Relaxed crystal structures

Sc20Si4CS16 (P-4), no spin, relaxed in r2SCAN:
{"group": "P-4", "cell": {"a": 8.408, "c": 10.634}, "sites": [["C", "1a", 0, 0, 0], ["Sc", "2g", 0, 0.5, 0.3713], ["Sc", "2g", 0, 0.5, 0.8703], ["Si", "2g", 0, 0.5, 0.6189], ["Si", "2g", 0, 0.5, 0.1215], ["Sc", "4h", 0.2064, 0.8993, 0.381], ["Sc", "4h", 0.184, 0.911, 0.8879], ["Sc", "4h", 0.5979, 0.7042, 0.378], ["Sc", "4h", 0.5935, 0.7037, 0.8736], ["S", "4h", 0.0994, 0.1964, 0.3709], ["S", "4h", 0.1161, 0.2238, 0.855], ["S", "4h", 0.3034, 0.5966, 0.3756], ["S", "4h", 0.3009, 0.6031, 0.8743]]}

Sc5SiS4 (I4/m), relaxed in PBEsol:
{"group": "I4/m", "cell": {"a": 8.233, "c": 5.194}, "sites": [["Sc", "2a", 0, 0, 0], ["Sc", "8h", 0.2003, 0.4015, 0], ["Si", "2b", 0, 0, 0.5], ["S", "8h", 0.1, 0.6992, 0]]}

Sc20Si4NS16 (P-4), no spin, relaxed in r2SCAN:
{"group": "P-4", "cell": {"a": 8.396, "c": 10.626}, "sites": [["N", "1a", 0, 0, 0], ["Sc", "2g", 0, 0.5, 0.3705], ["Sc", "2g", 0, 0.5, 0.8701], ["Si", "2g", 0, 0.5, 0.6186], ["Si", "2g", 0, 0.5, 0.1212], ["Sc", "4h", 0.2061, 0.8997, 0.383], ["Sc", "4h", 0.1818, 0.9135, 0.8904], ["Sc", "4h", 0.5979, 0.7041, 0.3771], ["Sc", "4h", 0.5911, 0.7031, 0.8748], ["S", "4h", 0.0991, 0.1963, 0.3692], ["S", "4h", 0.1171, 0.2239, 0.8542], ["S", "4h", 0.3034, 0.597, 0.3755], ["S", "4h", 0.2995, 0.6042, 0.8741]]}
